Relaxed structures from a DFT study of the aqueous equilibrium [TaO(OH)3(H2O)2] + NCS⁻ + H⁺ ⇌ [Ta(NCS)(OH)4(H2O)] + H2O; ligand, in any protonation state: thiocyanate

They can include metastable forms and fragments. Learned potentials proposed many of the starting structures.

A dissolved species (1 C, 6 H, 1 N, 5 O, 1 S and 1 Ta atoms, singlet), relaxed in B3LYP-D4 in a continuum of water:
15
pbc="F F F"
Ta -0.557 0.287 0.405
S 2.379 -3.661 -0.106
C 1.405 -2.398 0.106
N 0.686 -1.469 0.266
O -1.447 -0.21 2.024
O 1.057 1.053 1.166
O -1.69 -0.727 -0.802
O 0.516 0.809 -1.548
O -1.459 1.978 0.163
H -1.13 0.032 2.909
H 1.955 0.692 1.166
H -1.471 -1.501 -1.339
H 1.113 1.576 -1.527
H -0.034 0.908 -2.344
H -1.323 2.632 -0.538

A dissolved species (1 C, 8 H, 1 N, 6 O, 1 S and 1 Ta atoms, singlet), relaxed in B3LYP-D4 in a continuum of water:
18
pbc="F F F"
Ta 0.444 0.397 -0.195
S -2.955 1.099 3.365
C -1.854 0.879 2.206
N -1.047 0.712 1.357
O 1.531 -0.523 1.118
O 1.935 0.996 -1.353
O 0.73 2.282 0.352
O 1.152 -1.339 -1.575
O -0.96 0.612 -1.514
O -0.784 -1.622 0.062
H 1.523 -1.426 1.464
H 2.216 1.911 -1.206
H 0.143 2.602 1.052
H 1.505 -1.019 -2.422
H 0.458 -1.987 -1.779
H -1.646 0.01 -1.832
H -1.746 -1.505 -0.008
H -0.646 -2.079 0.909

A dissolved species with 12 outer waters (1 C, 30 H, 1 N, 17 O, 1 S and 1 Ta atoms, singlet), relaxed in B3LYP-D4 in a continuum of water:
51
pbc="F F F"
Ta -0.401 -0.725 1.106
S 3.197 -4.018 1.636
C 1.896 -3.063 1.649
N 0.959 -2.342 1.629
O -1.266 -0.627 2.783
O 1.196 0.36 1.549
O -1.469 -2.164 0.355
O 0.685 -0.929 -0.894
O -1.341 0.749 0.305
H -1.312 0.181 3.387
H 2.127 0.033 1.504
H -1.185 -3.071 0.065
H 1.525 -0.417 -1.042
H 0.125 -0.777 -1.706
H -1.128 1.26 -0.525
O 1.533 2.505 -0.261
H 1.328 1.85 0.443
H 0.76 2.455 -0.865
O 1.227 2.156 3.617
H 1.387 3.031 3.233
H 1.237 1.534 2.848
O 1.637 -3.506 -1.598
H 1.367 -2.599 -1.334
H 2.359 -3.734 -0.99
O 3.818 -0.404 1.198
H 3.949 -1.366 1.236
H 3.721 -0.194 0.242
O -0.625 -4.586 -0.471
H 0.202 -4.306 -0.936
H -1.192 -4.962 -1.162
O -0.694 2.083 -1.91
H -0.751 1.309 -2.512
H -1.396 2.72 -2.186
O -3.044 -1.508 -1.803
H -2.556 -1.717 -0.968
H -3.703 -0.843 -1.552
O -2.635 3.928 -2.522
H -2.511 4.372 -3.376
H -3.525 3.545 -2.575
O -2.677 2.579 1.894
H -2.213 1.945 1.295
H -2.382 3.456 1.605
O -0.885 -0.438 -3.007
H -0.689 -0.859 -3.858
H -1.742 -0.827 -2.686
O 2.972 0.458 -1.281
H 3.333 0.546 -2.176
H 2.585 1.34 -1.039
O -1.419 1.608 4.162
H -0.482 1.906 4.058
H -1.902 2.074 3.438

A dissolved species with 12 outer waters (1 C, 30 H, 1 N, 17 O, 1 S and 1 Ta atoms, singlet), relaxed in B3LYP-D4 in a continuum of water:
51
pbc="F F F"
Ta 0.162 -1.171 -0.017
S 3.851 -4.405 0.188
C 2.61 -3.39 0.17
N 1.69 -2.639 0.159
O -0.43 -1.104 1.781
O 1.722 0.076 0.17
O -0.98 -2.627 -0.564
O 0.681 -1.164 -2.207
O -0.936 0.373 -0.555
H -0.423 -0.292 2.392
H 2.65 -0.166 0.426
H -1.976 -2.619 -0.469
H 1.27 -0.419 -2.476
H -0.141 -1.115 -2.779
H -0.725 0.832 -1.382
O -3.271 1.308 2.573
H -3.399 1.483 1.609
H -3.92 1.858 3.037
O -1.559 -0.975 -3.639
H -2.363 -0.782 -3.1
H -1.763 -1.798 -4.11
O 1.361 2.286 1.669
H 1.437 1.514 1.046
H 1.132 3.048 1.115
O 5.094 0.393 -1.769
H 4.197 0.681 -2.059
H 5.648 1.185 -1.839
O 4.324 -0.261 0.837
H 4.345 0.566 1.372
H 4.698 -0.014 -0.04
O -3.203 -1.493 2.265
H -3.382 -0.544 2.442
H -2.232 -1.509 2.128
O 4.047 2.052 2.383
H 4.55 2.82 2.071
H 3.108 2.251 2.156
O 2.421 0.959 -2.283
H 2.114 1.839 -2.55
H 2.159 0.852 -1.333
O -3.358 1.452 -0.161
H -3.311 2.359 -0.498
H -2.432 1.097 -0.234
O -3.856 -0.441 -2.136
H -4.672 -0.319 -2.644
H -3.808 0.323 -1.514
O -0.571 1.049 3.227
H -1.498 1.301 3.01
H 0.018 1.645 2.708
O -3.634 -2.502 -0.273
H -3.825 -1.783 -0.917
H -3.624 -2.072 0.615
